Relaxed structures: P63/mmc NiAs(10-10) on P42/mnm SnO2(101)

5 cells of NiAs(10-10) on 3 of SnO2(101), with [0001] along [010]; the film is strained by −4.3% and −5.0% in the plane and +4.9% along its normal. The learned potential PET-MAD placed the film on the substrate, for up to three pairs of terminations. DFT then relaxed up to 6 Å on each side of the interface, with the rest of the substrate held and the rest of the film rigid, and the same atoms of each slab alone.

The interface (40 As, 40 Ni, 84 O and 42 Sn atoms), relaxed in r2SCAN+rVV10:
206
Lattice="4.7519 0 0 0 17.195 0 0 0 44.8" pbc="T T F"
O 0.876 0.989 6.994
O 1.494 3.852 6.993
O 0.876 6.72 6.994
O 1.494 9.583 6.993
O 0.876 12.452 6.994
O 1.494 15.315 6.993
Sn 2.195 2.227 7.867
Sn 0.182 5.092 7.867
Sn 2.195 7.959 7.867
Sn 0.182 10.824 7.867
Sn 2.195 13.69 7.867
Sn 0.182 16.555 7.867
O 3.286 0.513 8.565
O 3.84 3.379 8.567
O 3.286 6.245 8.565
O 3.84 9.11 8.567
O 3.286 11.977 8.565
O 3.84 14.842 8.567
O 1.455 2.027 9.748
O 0.92 4.892 9.749
O 1.455 7.759 9.748
O 0.92 10.623 9.749
O 1.455 13.49 9.748
O 0.92 16.355 9.749
Sn 2.407 0.357 10.474
Sn 4.72 3.222 10.475
Sn 2.407 6.088 10.474
Sn 4.72 8.953 10.475
Sn 2.407 11.82 10.474
Sn 4.72 14.685 10.475
O 3.825 1.568 11.295
O 3.3 4.433 11.293
O 3.825 7.3 11.295
O 3.3 10.165 11.293
O 3.825 13.031 11.295
O 3.3 15.896 11.293
O 1.452 0.232 12.322
O 0.923 3.098 12.322
O 1.452 5.964 12.322
O 0.923 8.829 12.322
O 1.452 11.695 12.322
O 0.923 14.561 12.322
Sn 0 1.436 13.134
Sn 2.376 4.302 13.134
Sn 0 7.168 13.134
Sn 2.376 10.034 13.134
Sn 0 12.899 13.134
Sn 2.376 15.765 13.134
O 3.3 2.64 13.946
O 3.828 5.506 13.946
O 3.3 8.372 13.946
O 3.828 11.238 13.946
O 3.3 14.104 13.946
O 3.828 16.97 13.946
O 0.923 1.306 14.979
O 1.452 4.172 14.979
O 0.923 7.037 14.979
O 1.452 9.903 14.979
O 0.923 12.769 14.979
O 1.452 15.635 14.979
Sn 2.376 2.51 15.791
Sn 0 5.376 15.791
Sn 2.376 8.242 15.791
Sn 0 11.107 15.791
Sn 2.376 13.973 15.791
Sn 0 16.839 15.791
O 3.3 0.848 16.604
O 3.828 3.714 16.604
O 3.3 6.58 16.604
O 3.828 9.446 16.604
O 3.3 12.312 16.604
O 3.828 15.178 16.604
O 1.452 2.38 17.636
O 0.923 5.246 17.636
O 1.452 8.111 17.636
O 0.923 10.977 17.636
O 1.452 13.843 17.636
O 0.923 16.709 17.636
Sn 2.376 0.718 18.448
Sn 0 3.584 18.448
Sn 2.376 6.45 18.448
Sn 0 9.316 18.448
Sn 2.376 12.181 18.448
Sn 0 15.047 18.448
O 3.828 1.922 19.261
O 3.3 4.788 19.261
O 3.828 7.654 19.261
O 3.3 10.52 19.261
O 3.828 13.386 19.261
O 3.3 16.251 19.261
O 1.457 0.575 20.281
O 0.95 3.453 20.272
O 1.444 6.3 20.292
O 0.928 9.178 20.303
O 1.474 12.06 20.295
O 0.91 14.927 20.295
Sn 0.03 1.821 21.066
Sn 2.372 4.648 21.125
Sn 0.012 7.515 21.119
Sn 2.381 10.379 21.108
Sn 4.75 13.259 21.083
Sn 2.376 16.091 21.082
O 3.84 0.134 21.796
O 3.884 11.559 21.848
O 3.789 5.87 21.949
O 3.317 14.478 21.941
O 3.362 3.011 21.961
O 3.329 8.732 21.968
O 1.007 1.61 22.879
O 0.965 7.324 22.941
O 0.91 13.195 22.909
O 1.426 4.44 22.959
O 1.533 10.308 22.984
O 1.568 16.029 23.011
Sn 4.74 17.17 23.558
Sn 4.742 11.494 23.694
Sn 2.449 2.786 23.813
Sn 4.694 5.651 23.769
Sn 2.418 8.534 23.812
Sn 2.418 14.252 23.821
O 3.25 12.594 24.5
O 4.018 15.509 24.52
O 3.436 1.108 24.572
O 3.412 7.001 24.747
O 4.032 9.78 24.681
O 3.725 4.079 24.76
As 0.664 9.05 25.805
As 1.021 2.322 26.094
As 0.822 12.351 26.088
As 1.011 5.674 26.193
As 0.154 15.815 26.161
Ni 4.064 0.797 26.511
Ni 4.111 7.316 26.666
Ni 4.172 3.932 26.756
Ni 1.691 14.306 26.897
Ni 1.659 0.325 27.146
Ni 4.068 11 27.249
Ni 1.641 10.537 27.289
Ni 4.091 13.928 27.307
Ni 1.709 7.487 27.426
Ni 1.79 3.955 27.53
As 2.97 2.095 28.111
As 3.108 5.705 28.13
As 2.972 15.902 28.051
As 3.179 9.04 28.152
As 2.657 12.457 28.23
As 0.594 0.422 29.186
As 0.248 3.862 29.172
As 0.639 14.225 29.22
As 0.5 7.314 29.295
As 0.453 10.764 29.294
Ni 1.714 5.442 30.099
Ni 4.033 15.94 30.142
Ni 1.686 2.272 30.222
Ni 4.058 2.049 30.329
Ni 1.724 9.052 30.26
Ni 4.042 12.543 30.267
Ni 4.074 5.648 30.401
Ni 4.083 9.015 30.388
Ni 1.664 12.469 30.415
Ni 1.669 15.918 30.474
As 2.863 0.44 31.476
As 2.863 3.879 31.476
As 2.863 7.318 31.476
As 2.863 10.757 31.476
As 2.863 14.196 31.476
As 0.486 2.159 32.441
As 0.486 5.598 32.441
As 0.486 9.037 32.441
As 0.486 12.476 32.441
As 0.486 15.915 32.441
Ni 1.673 0.439 33.575
Ni 4.053 0.441 33.576
Ni 1.673 3.878 33.575
Ni 4.053 3.88 33.576
Ni 1.673 7.317 33.575
Ni 4.053 7.319 33.576
Ni 1.673 10.756 33.575
Ni 4.053 10.758 33.576
Ni 1.673 14.195 33.575
Ni 4.053 14.197 33.576
As 2.863 2.159 34.677
As 2.863 5.598 34.677
As 2.863 9.037 34.677
As 2.863 12.476 34.677
As 2.863 15.915 34.677
As 0.485 0.44 35.726
As 0.485 3.879 35.726
As 0.485 7.318 35.726
As 0.485 10.757 35.726
As 0.485 14.196 35.726
Ni 1.693 2.158 36.708
Ni 4.031 2.162 36.709
Ni 1.693 5.597 36.708
Ni 4.031 5.601 36.709
Ni 1.693 9.036 36.708
Ni 4.031 9.04 36.709
Ni 1.693 12.475 36.708
Ni 4.031 12.479 36.709
Ni 1.693 15.914 36.708
Ni 4.031 15.918 36.709
As 2.861 0.441 37.864
As 2.861 3.88 37.864
As 2.861 7.319 37.864
As 2.861 10.758 37.864
As 2.861 14.197 37.864

The strained slab of P63/mmc NiAs(10-10) alone (40 As and 40 Ni atoms), relaxed in r2SCAN+rVV10:
80
Lattice="4.7519 0 0 0 17.195 0 0 0 25.6" pbc="T T F"
As 0.811 2.052 6.891
As 0.186 9.126 6.896
As 0.867 12.519 6.857
As 0.117 15.864 6.857
As 0.47 5.578 6.962
Ni 1.648 0.072 7.997
Ni 4.085 0.612 8.032
Ni 4.059 3.588 7.972
Ni 1.682 7.568 7.977
Ni 1.651 10.582 8.037
Ni 4.087 11.11 7.992
Ni 4.088 13.89 8.015
Ni 1.647 14.491 8.015
Ni 1.629 3.918 8.081
Ni 4.111 7.266 8.081
As 2.873 5.588 8.947
As 2.65 2.062 9.009
As 3.077 9.116 9.002
As 2.595 12.512 9.019
As 3.145 15.869 9.015
As 0.538 0.43 10.091
As 0.331 3.87 10.078
As 0.658 7.31 10.078
As 0.439 10.749 10.089
As 0.494 14.188 10.097
Ni 4.037 2.096 11.202
Ni 1.657 2.218 11.189
Ni 1.677 5.495 11.17
Ni 4.053 5.688 11.156
Ni 4.074 8.959 11.18
Ni 1.694 9.087 11.208
Ni 1.659 12.451 11.224
Ni 4.037 12.48 11.182
Ni 1.695 15.898 11.186
Ni 4.073 15.92 11.222
As 2.866 0.432 12.326
As 2.866 3.871 12.326
As 2.866 7.31 12.326
As 2.866 10.749 12.326
As 2.866 14.188 12.326
As 0.49 2.151 13.292
As 0.49 5.59 13.292
As 0.49 9.028 13.292
As 0.49 12.467 13.292
As 0.49 15.906 13.292
Ni 1.676 0.43 14.425
Ni 4.057 0.432 14.427
Ni 1.676 3.869 14.425
Ni 4.057 3.871 14.427
Ni 1.676 7.308 14.425
Ni 4.057 7.31 14.427
Ni 1.676 10.747 14.425
Ni 4.057 10.749 14.427
Ni 1.676 14.186 14.425
Ni 4.057 14.188 14.427
As 2.866 2.151 15.527
As 2.866 5.59 15.527
As 2.866 9.029 15.527
As 2.866 12.468 15.527
As 2.866 15.907 15.527
As 0.489 0.431 16.577
As 0.489 3.87 16.577
As 0.489 7.309 16.577
As 0.489 10.748 16.577
As 0.489 14.187 16.577
Ni 1.696 2.15 17.559
Ni 4.034 2.153 17.559
Ni 1.696 5.589 17.559
Ni 4.034 5.592 17.559
Ni 1.696 9.028 17.559
Ni 4.034 9.031 17.559
Ni 1.696 12.467 17.559
Ni 4.034 12.47 17.559
Ni 1.696 15.906 17.559
Ni 4.034 15.909 17.559
As 2.864 0.432 18.715
As 2.864 3.871 18.715
As 2.864 7.31 18.715
As 2.864 10.749 18.715
As 2.864 14.188 18.715
